Relaxed point defects in HfZrS2O2 (P21)

Each is one defect in a periodic cell, named by the atoms that it adds and removes. Nearby atoms may have rearranged, and its site needn't be the most stable one. Unless it was free, the lattice is the bulk crystal's, which may come from another functional.

N in place of one O atom (Hf8NO15S16Zr8, atomic moments summing to 0.7 μB), loosely relaxed in r2SCAN:
48
Lattice="-5.7003 -5.7017 5.6976 5.7003 -5.7017 -5.6976 5.7041 -5.7017 5.7054" pbc="T T T"
O 3.747 -7.671 -3.438
S 6.651 -7.596 -2.383
Zr 3.271 -8.944 -1.839
Zr 3.256 -3.259 -1.834
O 4.837 -9.458 -0.549
S 3.815 -6.68 -0.478
S 1.909 -9.485 0.493
S 7.593 -9.524 0.473
O 0.849 -6.594 0.511
S 1.877 -3.802 0.455
O 0.868 -0.873 0.53
Hf 5.337 -8.154 0.987
Hf -0.41 -8.143 1.016
Hf -0.391 -2.449 1.006
Zr 2.446 -11.816 1.836
Zr 8.142 -11.804 1.828
Zr 2.417 -6.075 1.824
O 3.75 -13.388 2.286
O -1.967 -7.672 2.28
N 3.807 -7.609 2.338
S -0.958 -10.441 2.374
S 4.744 -10.444 2.368
S -0.946 -4.736 2.371
S 6.648 -13.293 3.307
S 0.938 -7.593 3.304
S 6.65 -7.575 3.319
O 1.939 -10.541 3.407
O 7.649 -10.528 3.412
O 1.954 -4.812 3.427
Zr 3.262 -14.656 3.878
Zr 3.259 -8.974 3.887
Hf 0.397 -11.011 4.674
Hf 6.1 -11.008 4.682
Hf 0.403 -5.309 4.68
O 4.85 -15.137 5.175
S 3.817 -12.363 5.23
O -0.87 -9.45 5.166
O 4.85 -9.442 5.176
S -1.878 -6.674 5.228
S 3.838 -6.662 5.208
O 0.881 -12.278 6.225
S 1.87 -9.516 6.173
O 0.871 -6.597 6.221
Hf -0.397 -8.162 6.71
Zr 2.446 -11.792 7.53
S -0.944 -10.449 8.092
O 1.967 -10.518 9.129
Hf 0.411 -10.995 10.388

N in place of one O atom (Hf8NO15S16Zr8, charge +2, atomic moments summing to 0.7 μB), loosely relaxed in r2SCAN:
48
Lattice="-5.7003 -5.7017 5.6976 5.7003 -5.7017 -5.6976 5.7041 -5.7017 5.7054" pbc="T T T"
O 3.763 -7.674 -3.296
S 4.765 -4.787 -3.26
S 6.655 -7.552 -2.334
Zr 3.24 -9.054 -1.811
O 4.881 -9.464 -0.538
S 3.746 -6.719 -0.253
S 7.696 -9.587 0.533
S 1.892 -9.524 0.472
O 0.83 -6.56 0.508
S 1.849 -3.719 0.456
O 0.856 -0.881 0.546
Hf 5.607 -8.266 0.93
Hf -0.365 -8.161 1.02
Hf -0.401 -2.425 1.085
N 3.798 -7.221 1.38
Zr 2.441 -11.782 1.828
Zr 2.245 -5.811 1.839
Zr 8.137 -11.857 1.891
O 3.756 -13.327 2.306
O -1.909 -7.696 2.298
S 4.703 -10.293 2.413
S -0.92 -4.765 2.398
S 4.716 -4.728 2.415
S 1.076 -7.575 3.299
S 6.629 -7.615 3.297
S 6.641 -13.32 3.355
O 1.964 -10.5 3.438
O 7.694 -10.577 3.48
O 1.924 -4.703 3.512
Zr 3.297 -14.592 3.916
Zr -2.423 -8.961 3.872
Zr 3.233 -9.001 4.065
Hf 0.462 -10.973 4.687
Hf 6.08 -10.991 4.679
Hf 0.406 -5.351 4.725
O 4.848 -15.159 5.213
S 3.828 -12.356 5.249
O -0.859 -9.47 5.192
S -1.874 -6.673 5.228
S 3.812 -6.691 5.231
O 4.827 -9.447 5.264
O 0.931 -12.272 6.216
S 1.905 -9.509 6.224
O 0.854 -6.605 6.28
Hf -0.423 -8.154 6.738
Zr 2.495 -11.829 7.551
O 1.944 -10.56 9.11
Hf 0.398 -11.015 10.401

N in place of one O atom (Hf8NO15S16Zr8, charge +3), loosely relaxed in r2SCAN:
48
Lattice="-5.7003 -5.7017 5.6976 5.7003 -5.7017 -5.6976 5.7041 -5.7017 5.7054" pbc="T T T"
O 3.754 -7.63 -3.455
S 4.702 -4.778 -3.296
S 6.636 -7.574 -2.375
Zr 8.921 -8.928 -1.874
Zr 3.283 -8.85 -1.87
Zr 3.2 -3.241 -1.767
O 4.813 -9.357 -0.519
S 3.812 -6.593 -0.45
S 7.6 -9.452 0.457
S 1.902 -9.265 0.544
S 1.789 -3.997 0.462
Hf -0.773 -8.398 1.026
Hf 5.352 -8.082 1.01
Hf -0.39 -2.438 1.002
N 1.245 -7.742 1.236
Zr 8.13 -11.796 1.743
Zr 2.437 -11.823 1.868
Zr 2.652 -6.052 1.917
O 3.732 -13.369 2.266
S 4.76 -10.431 2.313
O 3.822 -7.686 2.31
O -2.07 -7.652 2.365
S -0.941 -4.716 2.385
S 0.997 -7.72 3.044
S 6.643 -13.225 3.327
O 7.633 -10.465 3.301
S 6.622 -7.547 3.341
O 1.976 -10.525 3.424
O 1.953 -4.823 3.432
Zr 3.301 -8.973 3.893
Hf 6.045 -10.918 4.435
Hf 0.426 -10.961 4.712
Hf 0.347 -5.165 4.671
O 4.765 -15.237 5.094
O -0.843 -9.357 5.129
O 4.838 -9.431 5.153
S 3.816 -6.677 5.189
S -1.913 -6.592 5.242
S 3.952 -12.331 5.288
O 0.882 -6.576 6.072
O 0.918 -12.234 6.238
S 1.883 -9.448 6.172
O -4.829 -6.523 6.234
Hf -0.402 -8.088 6.673
Zr 2.436 -11.711 7.593
S -0.903 -10.403 8.039
O 1.957 -10.447 9.228
Hf 0.349 -11.051 10.338

N in place of one O atom (Hf18NO35S36Zr18, charge -1), loosely relaxed in r2SCAN:
108
Lattice="-0.0019 -11.4033 -5.7015 -11.4044 -5.7017 -0.0078 -5.7061 0 -11.4069" pbc="T T T"
Hf -11.842 -13.846 -16.064
Zr -8.974 -11.808 -15.282
N -13.368 -13.364 -14.816
S -12.346 -10.417 -14.712
S -6.666 -10.441 -14.721
S -16.201 -13.285 -13.801
S -10.438 -13.286 -13.792
S -10.463 -7.585 -13.804
O -15.174 -16.229 -13.722
O -15.15 -10.53 -13.682
O -9.454 -10.519 -13.693
Zr -13.85 -14.611 -13.285
Zr -13.853 -8.966 -13.245
Zr -8.148 -8.953 -13.242
Hf -11.013 -10.998 -12.43
Hf -5.301 -10.992 -12.433
Hf -11.017 -5.293 -12.423
Hf -5.301 -5.307 -12.432
O -12.259 -15.127 -11.94
S -7.58 -12.364 -11.882
S -13.282 -12.348 -11.858
O -12.274 -9.434 -11.928
O -6.583 -9.444 -11.93
S -13.293 -6.669 -11.886
S -7.588 -6.666 -11.878
O -6.568 -3.738 -11.939
O -10.535 -12.284 -10.885
O -4.839 -12.291 -10.887
S -15.235 -9.512 -10.939
S -9.531 -9.51 -10.94
S -3.839 -9.514 -10.933
O -16.249 -6.592 -10.892
O -10.541 -6.594 -10.892
O -4.84 -6.589 -10.877
S -9.524 -3.818 -10.947
Hf -11.81 -13.847 -10.401
Hf -6.104 -8.154 -10.391
Hf -11.814 -8.144 -10.39
Hf -6.105 -2.449 -10.396
Zr -14.661 -11.81 -9.589
Zr -8.96 -11.813 -9.581
Zr -3.267 -11.803 -9.581
Zr -14.666 -6.096 -9.587
Zr -8.966 -6.104 -9.589
O -13.368 -13.383 -9.121
O -7.662 -13.387 -9.131
O -13.375 -7.683 -9.125
O -7.663 -7.676 -9.122
O -7.659 -1.975 -9.128
S -12.362 -16.144 -9.021
S -12.36 -10.443 -9.013
S -6.661 -10.439 -9.015
S -12.348 -4.77 -9.016
S -6.653 -4.74 -9.014
S -10.46 -13.296 -8.11
S -10.457 -7.591 -8.108
S -4.758 -7.589 -8.095
S -4.758 -1.892 -8.101
O -9.46 -10.528 -8.005
O -3.757 -10.534 -7.985
O -9.448 -4.824 -7.998
O -3.753 -4.829 -7.991
Zr -8.149 -14.661 -7.531
Zr -13.853 -8.961 -7.539
Zr -8.158 -8.961 -7.533
Zr -2.451 -8.965 -7.533
Zr -8.152 -3.249 -7.54
Hf -11.003 -11.006 -6.72
Hf -5.317 -11.006 -6.714
Hf -11.018 -5.285 -6.738
Hf -5.307 -5.297 -6.723
S -7.577 -12.361 -6.215
O -12.281 -9.442 -6.233
O -6.576 -9.434 -6.228
O -0.878 -9.439 -6.231
S -13.292 -6.661 -6.185
S -7.584 -6.66 -6.181
S -1.888 -6.663 -6.178
O -6.573 -3.736 -6.233
S -9.544 -15.227 -5.256
S -9.535 -9.503 -5.252
O -10.543 -12.305 -5.202
O -4.842 -12.272 -5.17
S -3.828 -9.506 -5.237
O -10.55 -6.576 -5.189
O -4.844 -6.585 -5.179
S -9.523 -3.81 -5.241
S -3.83 -3.811 -5.238
Hf -6.109 -8.15 -4.681
Hf -11.806 -8.146 -4.7
Hf -0.396 -8.145 -4.686
Hf -6.103 -2.445 -4.693
Zr -8.919 -11.845 -3.878
Zr -8.97 -6.105 -3.889
Zr -3.264 -6.103 -3.878
O -7.669 -7.67 -3.424
O -1.97 -7.675 -3.428
O -1.962 -1.975 -3.421
S -6.655 -4.742 -3.317
S -0.952 -4.74 -3.313
S -10.459 -7.592 -2.405
S -4.754 -1.892 -2.398
O -9.454 -4.831 -2.303
O -3.755 -4.824 -2.295
Zr -2.444 -3.262 -1.832
Hf -11.009 -5.299 -1.029
O -6.588 -3.752 -0.531
S -1.883 -0.963 -0.475

N in place of one O atom (Hf18NO35S36Zr18, charge +1), relaxed in r2SCAN:
108
Lattice="-0.0019 -11.4033 -5.7015 -11.4044 -5.7017 -0.0078 -5.7061 0 -11.4069" pbc="T T T"
S -14.838 -14.822 -16.267
Hf -11.795 -13.881 -16.179
N -13.8 -13.81 -15.253
Zr -8.989 -11.802 -15.298
S -12.4 -10.515 -14.737
S -6.661 -10.429 -14.716
S -10.544 -13.307 -13.852
S -16.219 -13.258 -13.769
S -10.483 -7.611 -13.817
O -15.173 -16.276 -13.674
O -15.182 -10.518 -13.693
O -9.473 -10.54 -13.711
Zr -13.877 -14.738 -13.219
Zr -13.859 -8.98 -13.236
Zr -8.166 -8.962 -13.232
Hf -11.027 -11.02 -12.451
Hf -5.345 -11.007 -12.423
Hf -11.001 -5.338 -12.439
Hf -5.331 -5.282 -12.41
S -13.302 -12.406 -11.959
O -12.265 -15.168 -11.929
S -7.604 -12.374 -11.909
O -12.284 -9.46 -11.947
O -6.597 -9.439 -11.927
S -13.284 -6.673 -11.875
S -7.6 -6.655 -11.876
O -6.58 -3.7 -11.927
S -9.542 -9.524 -10.956
S -9.53 -3.827 -10.954
O -10.552 -12.299 -10.91
O -4.85 -12.304 -10.902
S -15.241 -9.483 -10.942
S -3.846 -9.522 -10.94
O -10.535 -6.612 -10.888
O -4.845 -6.575 -10.875
O -16.22 -6.424 -10.891
Hf -11.8 -13.859 -10.417
Hf -11.799 -8.168 -10.399
Hf -6.111 -8.146 -10.394
Hf -6.091 -2.398 -10.389
Zr -14.668 -11.822 -9.599
Zr -8.965 -11.796 -9.606
Zr -3.273 -11.816 -9.596
Zr -14.597 -6.117 -9.557
Zr -8.965 -6.11 -9.583
O -7.655 -13.366 -9.156
O -13.362 -13.401 -9.146
O -13.353 -7.707 -9.121
O -7.655 -7.668 -9.117
O -7.682 -1.971 -9.147
S -12.358 -16.158 -9.039
S -12.367 -10.466 -9.038
S -6.648 -10.432 -9.033
S -12.32 -4.799 -8.99
S -6.657 -4.724 -9.033
S -10.444 -13.287 -8.113
S -10.45 -7.606 -8.096
S -4.736 -7.609 -8.103
S -4.758 -1.895 -8.125
O -9.451 -10.521 -8.021
O -3.713 -10.52 -8.001
O -9.445 -4.831 -7.987
O -3.758 -4.848 -8.005
Zr -8.117 -14.593 -7.55
Zr -8.156 -3.261 -7.553
Zr -13.863 -8.986 -7.545
Zr -8.144 -8.96 -7.542
Zr -2.396 -8.957 -7.518
Hf -11.014 -10.992 -6.768
Hf -5.289 -10.985 -6.751
Hf -10.991 -5.324 -6.714
Hf -5.319 -5.312 -6.739
O -6.583 -3.746 -6.254
O -12.08 -15.143 -6.204
S -7.55 -12.326 -6.238
O -12.29 -9.456 -6.247
O -6.559 -9.433 -6.237
S -13.287 -6.677 -6.188
S -7.6 -6.666 -6.164
S -1.884 -6.693 -6.18
S -9.54 -9.51 -5.259
S -3.84 -3.825 -5.252
O -10.584 -12.253 -5.202
O -4.83 -12.281 -5.212
S -3.796 -9.509 -5.247
O -4.855 -6.599 -5.191
S -9.523 -3.82 -5.214
O -10.534 -6.593 -5.15
Hf -11.817 -8.161 -4.707
Hf -6.118 -8.154 -4.695
Hf -6.107 -2.457 -4.719
Hf -0.403 -8.115 -4.619
Zr -9.038 -11.784 -3.908
Zr -3.283 -6.109 -3.893
Zr -8.956 -6.089 -3.838
O -7.682 -7.695 -3.421
O -1.987 -7.67 -3.409
O -1.959 -1.975 -3.42
S -6.678 -4.743 -3.323
S -0.962 -4.741 -3.313
S -10.467 -7.61 -2.407
S -4.754 -1.891 -2.415
O -3.765 -4.837 -2.31
O -9.452 -4.798 -2.121
Zr -2.457 -3.27 -1.843
Hf -11.107 -5.406 -1.132
O -6.535 -3.756 -0.581
S -1.901 -0.965 -0.492
